Relaxed point defects in Cu5Al25TeS39 (P1)

Each is one defect in a periodic cell, named by the atoms that it adds and removes. Nearby atoms may have rearranged, and its site needn't be the most stable one. Unless it was free, the lattice is the bulk crystal's, which may come from another functional.

One S vacancy (Al25Cu5S38Te, charge +2), relaxed in r2SCAN+rVV10:
69
Lattice="0.0048 -0.0144 -10.3529 -0.0099 -11.7264 -0.0164 -11.7579 -0.0099 0.0055" pbc="T T T"
Cu -2.532 -4.801 -10.354
Al -11.737 -11.718 -10.326
Al -10.625 -3.665 -10.331
Cu -4.715 -9.436 -10.241
Al -1.201 -8.145 -10.215
S -8.739 -3.123 -9.211
S -0.621 -4.21 -9.064
S -9.971 -11.133 -9.042
S -6.56 -9.933 -8.981
S -2.899 -8.871 -8.951
S -11.202 -7.502 -8.98
S -5.191 -1.833 -8.961
S -1.744 -0.596 -9.027
S -4.244 -5.242 -8.856
Al -1.136 -2.436 -7.868
Al -5.974 -0.049 -7.878
Al -10.489 -9.261 -7.839
Al -3.551 -7.093 -7.849
Al -8.443 -4.34 -7.499
S -4.163 -11.12 -6.579
S -0.516 -9.983 -6.562
S -8.728 -8.708 -6.583
S -2.955 -3 -6.574
S -7.711 -0.654 -6.569
S -5.321 -7.646 -6.483
S -1.762 -6.481 -6.494
S -6.497 -4.123 -6.452
S -11.101 -1.839 -6.537
S -10.097 -5.304 -6.388
Al -3.653 -1.196 -5.313
Al -11.526 -11.695 -5.239
Cu -8.162 -10.536 -5.24
Al -1.149 -8.272 -5.2
Al -9.375 -7.169 -5.159
Al -2.364 -4.724 -5.207
Al -7.133 -2.251 -5.192
Al -4.76 -9.431 -5.145
Al -5.915 -5.927 -5.135
Al -10.64 -3.514 -5.062
S -9.94 -11.075 -3.857
S -2.927 -8.789 -3.892
S -4.133 -5.225 -3.888
S -5.363 -1.712 -3.9
S -6.412 -10.009 -3.838
S -11.174 -7.687 -3.844
S -7.666 -6.474 -3.819
S -0.653 -4.169 -3.815
S -8.842 -2.918 -3.804
Te -1.677 -0.813 -3.723
Al -6.968 -8.286 -2.516
Al -4.729 -3.422 -2.527
Al -9.358 -1.046 -2.516
Al -2.464 -10.468 -2.385
Al -0.032 -5.94 -2.45
S -8.773 -8.856 -1.354
S -5.152 -7.706 -1.36
S -9.964 -5.236 -1.425
S -6.443 -4.217 -1.384
S -4.216 -11.173 -1.278
S -1.848 -6.549 -1.334
S -2.942 -2.94 -1.308
S -7.565 -0.602 -1.315
S -0.586 -9.897 -1.24
S -11.138 -1.762 -1.237
Al -5.117 -5.729 -0.456
Cu -9.831 -7.207 -0.349
Al -8.138 -10.571 -0.06
Cu -6.882 -2.379 -0.046
Al -3.59 -1.193 -0.022

One S vacancy (Al25Cu5S38Te, charge -2), loosely relaxed in r2SCAN+rVV10:
69
Lattice="0.0048 -0.0144 -10.3529 -0.0099 -11.7264 -0.0164 -11.7579 -0.0099 0.0055" pbc="T T T"
Al -8.076 -10.59 -10.32
Cu -4.774 -9.397 -10.26
Cu -9.377 -7.006 -10.325
Cu -2.385 -4.735 -10.348
Al -10.532 -3.611 -10.316
Al -11.737 -0.029 -10.285
Al -1.206 -8.159 -10.235
S -5.227 -1.983 -9.161
S -0.519 -4.213 -9.081
S -8.822 -2.936 -9.053
S -9.992 -11.143 -9.007
S -2.905 -8.89 -8.963
S -11.203 -7.547 -9.011
S -7.554 -6.493 -9.02
S -4.146 -5.309 -8.995
S -1.764 -0.656 -9.032
S -6.428 -10.169 -8.871
Al -8.187 -4.714 -7.903
Al -10.525 -9.262 -7.817
Al -3.57 -7.101 -7.847
Al -1.173 -2.524 -7.838
Al -5.737 -0.338 -7.73
S -2.911 -3.057 -6.602
S -11.1 -1.832 -6.57
S -7.704 -0.696 -6.569
S -0.547 -9.955 -6.522
S -8.768 -8.787 -6.545
S -1.743 -6.521 -6.487
S -9.955 -5.304 -6.485
S -5.234 -7.706 -6.388
S -6.492 -4.144 -6.447
Al -4.208 -0.25 -5.629
Al -2.348 -4.693 -5.274
Cu -8.164 -10.611 -5.21
Al -9.339 -7.121 -5.224
Al -5.867 -5.922 -5.16
Al -10.563 -3.55 -5.179
Al -7.112 -2.304 -5.204
Al -11.617 -0.029 -5.231
Al -1.151 -8.244 -5.125
Al -4.663 -9.543 -4.97
Te -1.988 -0.772 -4.054
S -10.023 -11.108 -3.888
S -11.106 -7.653 -3.851
S -4.089 -5.233 -3.894
S -0.572 -4.185 -3.89
S -5.401 -1.674 -3.934
S -6.512 -9.918 -3.762
S -7.654 -6.472 -3.845
S -8.865 -2.925 -3.821
S -2.857 -8.638 -3.706
Al -4.728 -3.413 -2.578
Al -2.409 -10.51 -2.463
Al -9.392 -1.055 -2.547
Al -7.037 -8.258 -2.419
Al -11.732 -5.917 -2.442
S -9.932 -5.226 -1.378
S -6.469 -4.201 -1.448
S -2.905 -2.941 -1.388
S -4.145 -11.141 -1.271
S -5.246 -7.599 -1.291
S -1.771 -6.517 -1.321
S -11.183 -1.758 -1.284
S -7.638 -0.575 -1.313
S -0.565 -9.949 -1.231
S -8.814 -8.847 -1.212
Cu -7.057 -2.436 -0.112
Al -3.589 -1.243 -0.089
Al -5.849 -5.854 -0.023

One S vacancy (Al25Cu5S38Te, charge +1, atomic moments summing to 0.3 μB), relaxed in r2SCAN+rVV10:
69
Lattice="0.0048 -0.0144 -10.3529 -0.0099 -11.7264 -0.0164 -11.7579 -0.0099 0.0055" pbc="T T T"
Al -11.741 -11.729 -10.325
Al -10.598 -3.659 -10.308
Cu -4.721 -9.436 -10.237
Al -1.201 -8.139 -10.231
S -8.725 -3.14 -9.241
S -0.625 -4.198 -9.068
S -9.975 -11.133 -9.048
S -6.558 -9.94 -8.974
S -2.897 -8.869 -8.964
S -11.214 -7.51 -8.981
S -5.192 -1.835 -8.967
S -1.756 -0.591 -9.029
S -4.23 -5.247 -8.865
Al -1.142 -2.43 -7.861
Al -5.977 -0.059 -7.868
Al -10.494 -9.266 -7.837
Al -3.552 -7.098 -7.848
Al -8.571 -3.905 -7.227
S -4.158 -11.134 -6.575
S -0.52 -9.981 -6.552
S -8.737 -8.75 -6.573
S -2.962 -3.005 -6.574
S -5.311 -7.664 -6.481
S -1.771 -6.486 -6.487
S -6.43 -4.152 -6.474
S -11.122 -1.819 -6.545
S -7.691 -0.655 -6.549
S -10.114 -5.381 -6.44
Al -3.686 -1.219 -5.3
Al -11.539 -11.706 -5.234
Cu -8.159 -10.55 -5.225
Al -1.137 -8.265 -5.189
Al -9.373 -7.153 -5.201
Al -5.908 -5.912 -5.158
Al -2.336 -4.712 -5.195
Al -7.202 -2.359 -5.229
Al -4.758 -9.443 -5.145
Al -10.499 -3.546 -5.146
S -9.947 -11.091 -3.853
S -2.927 -8.792 -3.892
S -4.111 -5.24 -3.886
S -0.587 -4.15 -3.867
S -5.409 -1.738 -3.921
S -6.406 -10.017 -3.83
S -11.157 -7.694 -3.844
S -7.657 -6.487 -3.835
S -8.832 -2.943 -3.713
Te -1.69 -0.824 -3.725
Al -4.735 -3.426 -2.552
Al -6.974 -8.283 -2.526
Al -0.027 -5.917 -2.487
Al -9.361 -1.059 -2.501
Al -2.465 -10.476 -2.392
S -5.163 -7.706 -1.355
S -1.837 -6.542 -1.352
S -9.981 -5.244 -1.414
S -6.437 -4.216 -1.388
S -4.217 -11.171 -1.277
S -8.772 -8.852 -1.349
S -2.955 -2.942 -1.314
S -7.564 -0.582 -1.317
S -0.59 -9.905 -1.242
S -11.151 -1.763 -1.237
Al -5.116 -5.723 -0.459
Cu -9.844 -7.212 -0.346
Al -8.139 -10.567 -0.056
Cu -6.875 -2.374 -0.06
Cu -2.531 -4.789 -0.012
Al -3.595 -1.196 -0.026

One S vacancy (Al25Cu5S38Te, charge -1, atomic moments summing to 0.4 μB), loosely relaxed in r2SCAN+rVV10:
69
Lattice="0.0048 -0.0144 -10.3529 -0.0099 -11.7264 -0.0164 -11.7579 -0.0099 0.0055" pbc="T T T"
Cu -2.378 -4.751 -10.353
Al -11.738 -11.733 -10.315
Al -8.087 -10.581 -10.344
Cu -4.755 -9.37 -10.26
Al -10.543 -3.612 -10.299
Al -1.197 -8.142 -10.237
S -0.544 -4.192 -9.056
S -5.203 -1.922 -9.075
S -9.979 -11.136 -9.018
S -2.891 -8.882 -8.96
S -11.186 -7.536 -9.026
S -7.564 -6.516 -9.032
S -4.156 -5.287 -9
S -8.829 -2.941 -9.033
S -1.759 -0.613 -9.032
S -6.446 -10.101 -8.88
Al -3.556 -7.078 -7.873
Al -8.2 -4.739 -7.913
Al -10.516 -9.253 -7.828
Al -1.175 -2.473 -7.841
Al -5.841 -0.249 -7.75
S -2.954 -2.95 -6.581
S -11.109 -1.811 -6.558
S -0.541 -9.942 -6.529
S -8.77 -8.791 -6.532
S -1.765 -6.464 -6.492
S -9.958 -5.309 -6.476
S -6.493 -4.174 -6.458
S -7.7 -0.699 -6.541
S -5.234 -7.726 -6.437
Al -4.112 -0.57 -5.591
Al -2.379 -4.642 -5.26
Al -11.616 -11.726 -5.237
Cu -8.159 -10.605 -5.199
Al -1.151 -8.213 -5.156
Al -9.351 -7.127 -5.214
Al -5.871 -5.951 -5.167
Al -10.573 -3.549 -5.182
Al -7.128 -2.356 -5.207
Al -4.68 -9.578 -5.096
Te -1.93 -0.775 -3.95
S -10.005 -11.11 -3.87
S -4.101 -5.243 -3.895
S -0.59 -4.163 -3.893
S -5.4 -1.734 -3.934
S -6.437 -9.995 -3.805
S -2.906 -8.704 -3.808
S -11.128 -7.647 -3.848
S -7.638 -6.51 -3.843
S -8.868 -2.939 -3.82
Al -6.983 -8.302 -2.457
Al -4.727 -3.457 -2.531
Al -9.375 -1.064 -2.534
Al -2.43 -10.481 -2.428
Al -11.751 -5.905 -2.443
S -9.949 -5.22 -1.377
S -6.485 -4.175 -1.4
S -2.916 -2.934 -1.356
S -4.171 -11.134 -1.26
S -8.786 -8.856 -1.27
S -5.226 -7.592 -1.308
S -1.798 -6.529 -1.345
S -11.172 -1.753 -1.27
S -7.613 -0.585 -1.3
S -0.567 -9.923 -1.247
Al -3.583 -1.218 -0.07
Cu -9.373 -7.01 -0.014
Al -5.86 -5.865 -0.02
Cu -7.024 -2.415 -0.035

One Te vacancy (Al25Cu5S39, charge +2), relaxed in r2SCAN+rVV10:
69
Lattice="0.0048 -0.0144 -10.3529 -0.0099 -11.7264 -0.0164 -11.7579 -0.0099 0.0055" pbc="T T T"
Al -0.036 -11.701 -10.357
Al -10.536 -3.598 -10.32
Al -3.562 -1.263 -10.299
Al -1.112 -8.051 -10.18
Cu -7.011 -2.433 -10.238
S -10.014 -11.075 -9.078
S -6.57 -9.827 -9.086
S -0.534 -4.196 -9.08
S -2.871 -8.861 -9.006
S -11.14 -7.405 -8.987
S -7.555 -6.501 -9.043
S -4.136 -5.274 -8.993
S -8.869 -2.907 -8.99
S -1.757 -0.586 -8.985
S -5.213 -1.793 -8.711
Al -6.093 -11.584 -7.893
Al -10.525 -9.181 -7.886
Al -3.558 -7.076 -7.865
Al -8.231 -4.733 -7.932
Al -1.031 -2.433 -7.903
S -4.224 -11.145 -6.619
S -2.732 -3.106 -6.554
S -0.448 -10.056 -6.541
S -8.785 -8.798 -6.527
S -5.28 -7.699 -6.46
S -1.745 -6.588 -6.455
S -6.518 -4.122 -6.458
S -7.758 -0.639 -6.523
S -9.965 -5.308 -6.448
S -11.132 -1.833 -6.422
Al -4.419 -1.681 -6.299
Al -10.684 -11.506 -5.645
Al -9.364 -7.117 -5.194
Al -5.889 -5.921 -5.173
Al -7.212 -2.346 -5.171
Cu -8.348 -10.602 -5.146
Al -4.802 -9.508 -5.113
Al -1.084 -8.341 -5.132
Al -2.312 -4.829 -5.146
Al -10.569 -3.594 -5.103
S -5.274 -1.813 -4.15
S -2.885 -9.069 -3.931
S -4.108 -5.304 -3.868
S -6.492 -10.057 -3.827
S -11.128 -7.665 -3.825
S -7.639 -6.479 -3.845
S -0.611 -4.141 -3.819
S -8.863 -2.936 -3.758
S -10.078 -11.046 -3.621
Al -7.021 -8.296 -2.519
Al -4.691 -3.479 -2.54
Al -11.75 -5.914 -2.422
Al -9.368 -1.098 -2.443
Al -2.866 -9.771 -1.769
S -8.866 -8.793 -1.379
S -5.224 -7.587 -1.388
S -1.827 -6.559 -1.358
S -9.938 -5.198 -1.398
S -4.314 -11.341 -1.309
S -6.439 -4.101 -1.334
S -2.913 -2.868 -1.344
S -11.218 -1.745 -1.273
S -0.68 -9.863 -1.223
S -7.579 -0.616 -1.241
Al -8.189 -10.504 -0.129
Cu -4.68 -9.398 -0.066
Cu -9.346 -6.98 -0.044
Al -5.84 -5.852 -0.014
Cu -2.387 -4.717 -0.035

One Te vacancy (Al25Cu5S39, charge -2), loosely relaxed in r2SCAN+rVV10:
69
Lattice="0.0048 -0.0144 -10.3529 -0.0099 -11.7264 -0.0164 -11.7579 -0.0099 0.0055" pbc="T T T"
Al -1.195 -8.266 -10.347
Al -5.885 -5.92 -10.349
Al -10.623 -3.56 -10.26
Cu -7.024 -2.414 -10.305
S -6.463 -10.009 -9.096
S -5.153 -1.837 -9.063
S -9.976 -11.136 -9.044
S -2.906 -8.864 -9.01
S -11.235 -7.599 -9.049
S -7.615 -6.515 -9.017
S -4.167 -5.253 -9.02
S -0.621 -4.072 -8.956
S -8.89 -2.911 -8.996
S -1.755 -0.573 -9.049
Al -3.533 -7.052 -7.93
Al -8.255 -4.725 -7.915
Al -5.914 -0.094 -7.902
Al -10.552 -9.295 -7.806
Al -1.193 -2.315 -7.713
S -4.184 -11.172 -6.555
S -8.785 -8.753 -6.552
S -7.661 -0.667 -6.595
S -0.524 -9.97 -6.46
S -5.262 -7.655 -6.509
S -1.803 -6.407 -6.491
S -10.01 -5.252 -6.466
S -6.512 -4.149 -6.504
S -2.982 -2.809 -6.355
S -11.322 -1.629 -6.254
Cu -8.094 -10.574 -5.264
Al -7.14 -2.334 -5.253
Al -4.697 -9.445 -5.179
Al -1.178 -8.216 -5.213
Al -9.398 -7.098 -5.232
Al -5.907 -5.913 -5.205
Al -2.416 -4.639 -5.181
Al -10.633 -3.472 -5.158
Al -3.57 -0.927 -4.816
Al -0.123 -11.508 -4.666
S -9.84 -11.104 -3.869
S -6.371 -9.991 -3.859
S -2.864 -8.941 -3.922
S -11.17 -7.609 -3.871
S -7.652 -6.506 -3.88
S -4.15 -5.3 -3.871
S -0.634 -4.128 -3.846
S -8.867 -2.942 -3.846
S -5.482 -1.853 -3.838
Al -2.237 -11.124 -3.136
Al -6.965 -8.305 -2.503
Al -4.792 -3.536 -2.459
Al -9.353 -1.067 -2.533
Al -0.023 -5.882 -2.437
S -3.905 -11.198 -1.476
S -8.81 -8.808 -1.362
S -2.922 -2.932 -1.426
S -0.611 -9.996 -1.35
S -5.228 -7.591 -1.332
S -1.811 -6.534 -1.342
S -10.012 -5.187 -1.319
S -6.546 -4.201 -1.315
S -11.182 -1.737 -1.288
S -7.601 -0.604 -1.285
Al -8.165 -10.535 -0.086
Cu -4.636 -9.477 -0.106
Al -3.547 -1.179 -0.13
Al -11.757 -11.656 -0.01
Cu -9.415 -7.026 -0.015
Cu -2.373 -4.708 -0.021

One Te vacancy (Al25Cu5S39, charge +1, atomic moments summing to 0.4 μB), loosely relaxed in r2SCAN+rVV10:
69
Lattice="0.0048 -0.0144 -10.3529 -0.0099 -11.7264 -0.0164 -11.7579 -0.0099 0.0055" pbc="T T T"
Al -0.029 -11.707 -10.363
Al -5.834 -5.882 -10.339
Al -10.554 -3.588 -10.301
Cu -7.013 -2.429 -10.276
Al -1.111 -8.06 -10.176
S -10.008 -11.074 -9.083
S -6.537 -9.909 -9.076
S -0.56 -4.175 -9.058
S -2.86 -8.87 -8.992
S -11.135 -7.402 -8.998
S -7.557 -6.514 -9.026
S -4.125 -5.278 -8.984
S -8.865 -2.913 -8.992
S -1.776 -0.566 -9.029
S -5.212 -1.802 -8.86
Al -6.082 -11.69 -7.86
Al -10.505 -9.172 -7.889
Al -3.551 -7.081 -7.858
Al -8.22 -4.733 -7.919
Al -1.121 -2.414 -7.893
S -4.211 -11.161 -6.599
S -0.384 -10.061 -6.534
S -8.766 -8.757 -6.535
S -5.271 -7.698 -6.454
S -1.747 -6.571 -6.455
S -9.973 -5.299 -6.46
S -6.515 -4.145 -6.452
S -2.797 -3.053 -6.491
S -7.857 -0.579 -6.491
S -11.216 -1.853 -6.419
Al -4.561 -1.689 -6.164
Al -10.53 -11.549 -5.741
Al -1.056 -8.345 -5.155
Al -9.36 -7.094 -5.196
Al -5.898 -5.924 -5.168
Al -7.118 -2.284 -5.207
Cu -8.343 -10.516 -5.098
Al -4.79 -9.526 -5.137
Al -2.341 -4.808 -5.145
Al -10.561 -3.579 -5.116
S -2.86 -9.081 -3.963
S -4.12 -5.31 -3.855
S -5.305 -1.794 -3.94
S -6.467 -10.039 -3.812
S -11.115 -7.661 -3.826
S -7.642 -6.48 -3.83
S -0.608 -4.139 -3.833
S -8.836 -2.904 -3.815
S -10.138 -11.062 -3.652
Al -7.009 -8.291 -2.505
Al -4.72 -3.495 -2.493
Al -9.377 -1.089 -2.488
Al -11.756 -5.909 -2.436
Al -2.844 -9.751 -1.804
S -4.277 -11.324 -1.372
S -8.848 -8.8 -1.365
S -5.216 -7.599 -1.36
S -1.824 -6.567 -1.358
S -9.96 -5.189 -1.387
S -2.896 -2.892 -1.369
S -6.466 -4.156 -1.316
S -11.215 -1.748 -1.283
S -7.598 -0.617 -1.272
S -0.668 -9.861 -1.22
Al -8.17 -10.524 -0.125
Cu -4.649 -9.429 -0.072
Cu -9.332 -6.975 -0.05
Cu -2.386 -4.719 -0.038
Al -3.584 -1.251 -0.007

One Al vacancy (Al24Cu5S39Te, charge -3), loosely relaxed in r2SCAN+rVV10:
69
Lattice="0.0048 -0.0144 -10.3529 -0.0099 -11.7264 -0.0164 -11.7579 -0.0099 0.0055" pbc="T T T"
Cu -4.773 -9.339 -10.272
Al -1.2 -8.146 -10.274
Al -5.881 -5.884 -10.349
Cu -2.371 -4.756 -10.34
Al -10.526 -3.603 -10.307
Cu -6.996 -2.381 -10.331
Al -0.006 -0.016 -10.33
S -10.004 -11.122 -9.064
S -0.515 -4.201 -9.072
S -6.591 -9.948 -9
S -2.896 -8.832 -9
S -11.188 -7.555 -9.043
S -7.599 -6.499 -9.007
S -4.168 -5.279 -9.008
S -8.834 -2.926 -9.022
S -5.237 -1.761 -8.981
S -1.744 -0.654 -9.036
Al -3.557 -7.058 -7.875
Al -8.198 -4.705 -7.885
Al -5.877 -11.699 -7.778
Al -10.531 -9.27 -7.823
Al -1.177 -2.512 -7.805
S -4.131 -11.043 -6.587
S -2.919 -3.043 -6.587
S -11.1 -1.802 -6.557
S -0.523 -9.977 -6.528
S -8.782 -8.775 -6.538
S -5.277 -7.617 -6.455
S -1.768 -6.508 -6.479
S -9.967 -5.294 -6.473
S -6.498 -4.113 -6.456
S -7.661 -0.649 -6.546
Al -2.383 -4.666 -5.258
Cu -8.143 -10.584 -5.203
Al -4.731 -9.49 -5.203
Al -1.172 -8.272 -5.176
Al -9.367 -7.115 -5.223
Al -5.867 -5.859 -5.166
Al -10.574 -3.518 -5.181
Al -7.017 -2.253 -5.161
Al -11.66 -0.038 -5.131
S -9.976 -11.098 -3.887
S -2.929 -8.777 -3.858
S -11.144 -7.658 -3.867
S -7.646 -6.485 -3.867
S -4.107 -5.256 -3.862
S -0.579 -4.192 -3.895
S -8.856 -2.909 -3.855
Te -1.894 -0.842 -3.913
S -6.398 -9.973 -3.83
S -5.385 -1.773 -3.823
Al -9.375 -1.063 -2.564
Al -2.428 -10.601 -2.496
Al -6.975 -8.281 -2.503
Al -11.744 -5.91 -2.462
Al -4.82 -3.436 -2.505
S -8.823 -8.811 -1.37
S -1.792 -6.521 -1.366
S -9.946 -5.22 -1.389
S -0.598 -9.935 -1.264
S -5.245 -7.562 -1.323
S -6.538 -4.183 -1.317
S -2.998 -2.948 -1.293
S -11.147 -1.767 -1.274
S -7.63 -0.577 -1.309
S -4.164 -11.111 -1.232
Al -8.17 -10.532 -0.082
Cu -9.374 -7.014 -0.03
Al -3.618 -1.199 -0.033

One interstitial S atom (Al25Cu5S40Te, charge -2), relaxed in r2SCAN+rVV10:
71
Lattice="0.0048 -0.0144 -10.3529 -0.0099 -11.7264 -0.0164 -11.7579 -0.0099 0.0055" pbc="T T T"
Cu -4.762 -9.369 -10.294
Cu -9.397 -7.041 -10.327
Cu -7.023 -2.394 -10.332
Al -3.563 -1.241 -10.336
Al -11.747 -0.051 -10.289
Al -1.198 -8.124 -10.201
S -0.682 -3.859 -9.654
S -7.537 -6.532 -9.064
S -10.002 -11.092 -9.042
S -6.571 -9.956 -8.999
S -2.918 -8.909 -8.988
S -11.222 -7.464 -8.959
S -4.163 -5.311 -9.006
S -8.833 -2.963 -9.006
S -5.233 -1.823 -8.981
S -1.738 -0.653 -8.999
Al -3.733 -7.175 -7.905
Al -8.035 -4.726 -7.927
Al -5.966 -0.048 -7.87
Al -10.548 -9.228 -7.82
Al -1.047 -2.632 -7.787
S -0.466 -4.587 -6.777
S -11.051 -1.65 -6.555
S -7.668 -0.649 -6.555
S -4.195 -11.071 -6.535
S -0.566 -9.968 -6.533
S -8.776 -8.837 -6.546
S -5.496 -7.699 -6.479
S -6.311 -4.085 -6.501
S -3.06 -2.839 -6.542
S -9.427 -5.297 -6.262
S -2.278 -6.796 -6.232
Al -2.167 -4.607 -5.306
Al -10.795 -3.62 -5.318
Al -7.162 -2.357 -5.256
Al -11.536 -11.668 -5.227
Cu -8.148 -10.604 -5.184
Al -9.261 -7.2 -5.167
Al -3.738 -1.159 -5.245
Al -4.785 -9.385 -5.103
Al -1.184 -8.325 -5.112
Al -5.854 -5.87 -5.146
S -11.159 -7.584 -3.911
S -4.064 -5.184 -3.919
S -8.936 -2.872 -3.929
S -5.458 -1.741 -3.873
S -9.972 -10.983 -3.838
S -6.401 -10.046 -3.782
S -2.954 -8.855 -3.782
S -7.566 -6.554 -3.785
Te -1.69 -0.794 -3.699
S -0.622 -4.058 -3.621
Al -9.294 -1.009 -2.626
Al -4.81 -3.513 -2.528
Al -6.942 -8.323 -2.445
Al -11.741 -5.872 -2.422
Al -2.479 -10.511 -2.307
S -1.797 -6.625 -1.405
S -9.868 -5.281 -1.421
S -6.554 -4.17 -1.361
S -3.054 -2.925 -1.355
S -8.811 -8.813 -1.331
S -5.183 -7.584 -1.333
S -11.012 -1.674 -1.314
S -7.568 -0.563 -1.312
S -4.234 -11.195 -1.22
S -0.595 -9.924 -1.194
Cu -2.539 -4.858 -0.177
Al -8.184 -10.544 -0.074
Al -10.447 -3.585 -0.081
Al -5.858 -5.869 -0.05

One interstitial S atom (Al25Cu5S40Te, charge -1, atomic moments summing to 0.7 μB), relaxed in r2SCAN+rVV10:
71
Lattice="0.0048 -0.0144 -10.3529 -0.0099 -11.7264 -0.0164 -11.7579 -0.0099 0.0055" pbc="T T T"
Al -11.753 -11.748 -10.314
Cu -4.771 -9.373 -10.292
Cu -9.398 -7.038 -10.337
Cu -7.039 -2.414 -10.322
Al -3.602 -1.221 -10.342
Al -1.195 -8.123 -10.21
S -0.707 -3.886 -9.516
S -7.536 -6.55 -9.067
S -10.006 -11.089 -9.043
S -6.575 -9.965 -8.997
S -2.915 -8.915 -9
S -11.218 -7.471 -8.965
S -4.163 -5.316 -9.006
S -8.841 -2.979 -8.966
S -5.247 -1.83 -8.978
S -1.762 -0.599 -9.02
Al -3.719 -7.186 -7.908
Al -8.035 -4.76 -7.911
Al -5.978 -0.053 -7.86
Al -10.545 -9.227 -7.807
Al -1.114 -2.437 -7.724
S -0.44 -4.485 -6.958
S -3.095 -2.817 -6.554
S -11.045 -1.583 -6.558
S -4.195 -11.078 -6.53
S -0.57 -9.959 -6.521
S -8.767 -8.858 -6.531
S -5.464 -7.7 -6.474
S -6.326 -4.102 -6.484
S -7.67 -0.658 -6.532
S -2.169 -6.771 -6.31
S -9.476 -5.356 -6.286
Al -2.195 -4.627 -5.411
Al -10.719 -3.591 -5.405
Al -11.531 -11.628 -5.191
Cu -8.161 -10.617 -5.155
Al -7.149 -2.36 -5.238
Al -3.76 -1.149 -5.215
Al -4.792 -9.397 -5.097
Al -1.185 -8.321 -5.096
Al -9.247 -7.232 -5.139
Al -5.848 -5.884 -5.135
S -11.145 -7.634 -3.88
S -4.033 -5.191 -3.945
S -8.941 -2.899 -3.938
S -9.968 -11 -3.783
S -6.403 -10.053 -3.771
S -2.965 -8.836 -3.783
S -7.56 -6.551 -3.772
S -0.59 -4.124 -3.801
S -5.454 -1.759 -3.836
Te -1.695 -0.801 -3.702
Al -9.329 -1.06 -2.606
Al -11.736 -5.889 -2.468
Al -4.771 -3.541 -2.523
Al -6.935 -8.327 -2.436
Al -2.489 -10.506 -2.316
S -1.785 -6.582 -1.395
S -9.896 -5.267 -1.413
S -6.528 -4.173 -1.359
S -8.808 -8.812 -1.329
S -5.17 -7.587 -1.335
S -3.007 -2.911 -1.339
S -11.076 -1.728 -1.279
S -7.608 -0.595 -1.298
S -4.256 -11.191 -1.241
S -0.598 -9.912 -1.213
Al -8.186 -10.548 -0.075
Al -5.863 -5.885 -0.051
Cu -2.494 -4.791 -0.14
Al -10.426 -3.593 -0.05

One interstitial Te atom (Al25Cu5S39Te2, charge -2), relaxed in r2SCAN+rVV10:
71
Lattice="0.0048 -0.0144 -10.3529 -0.0099 -11.7264 -0.0164 -11.7579 -0.0099 0.0055" pbc="T T T"
Al -10.521 -3.535 -10.321
Al -1.126 -7.97 -10.231
Al -11.741 -11.708 -10.031
S -0.611 -4.042 -9.156
S -6.427 -9.913 -9.066
S -2.867 -8.765 -9.05
S -5.243 -1.814 -9.069
S -9.814 -10.956 -8.987
S -11.127 -7.309 -8.999
S -7.539 -6.481 -9.04
S -4.172 -5.176 -9.01
S -8.822 -2.911 -9.028
Al -10.411 -9.054 -7.863
Al -3.501 -6.976 -7.938
Al -8.213 -4.715 -7.926
Al -5.933 -0.034 -7.933
S -0.978 -0.323 -7.842
Al -0.879 -2.494 -7.639
S -4.155 -11.133 -6.594
S -8.622 -8.691 -6.598
S -5.218 -7.633 -6.566
S -2.896 -3.014 -6.587
S -7.644 -0.626 -6.608
S -0.353 -9.591 -6.457
S -1.744 -6.367 -6.491
S -6.483 -4.103 -6.528
S -9.912 -5.345 -6.447
S -10.813 -2.137 -6.355
Al -11.646 -0.054 -5.682
Cu -8.216 -10.547 -5.302
Al -5.879 -5.898 -5.275
Al -7.153 -2.298 -5.283
Al -3.627 -1.219 -5.321
Al -4.658 -9.384 -5.18
Al -9.28 -7.13 -5.223
Al -2.347 -4.661 -5.164
Al -1.143 -8.075 -5.081
Al -10.421 -3.737 -4.944
S -10.049 -11.198 -4.135
S -6.459 -9.843 -4.02
S -5.374 -1.836 -3.991
S -2.891 -8.824 -3.876
S -11.079 -7.48 -3.86
S -7.587 -6.407 -3.883
S -4.131 -5.317 -3.932
S -0.585 -4.136 -3.795
Te -1.635 -0.741 -3.848
S -8.709 -2.933 -3.715
Al -6.863 -8.205 -2.553
Al -4.844 -3.594 -2.578
Al -9.44 -0.994 -2.604
Al -11.733 -5.852 -2.376
Al -2.495 -10.64 -2.119
S -4.665 -11.072 -1.731
Te -0.118 -9.67 -1.499
S -3.096 -2.911 -1.492
S -8.678 -8.704 -1.39
S -5.145 -7.469 -1.372
S -9.912 -5.145 -1.386
S -6.58 -4.152 -1.364
S -7.676 -0.499 -1.365
S -1.82 -6.386 -1.34
S -11.097 -1.673 -1.166
Al -4.018 -1.124 -0.444
Al -8.1 -10.435 -0.096
Cu -4.663 -9.369 -0.138
Cu -2.476 -4.591 -0.062
Cu -7.063 -2.305 -0.061
S -2.165 -0.015 -0.107
Cu -9.331 -6.949 -0.047
Al -5.855 -5.818 -0.028
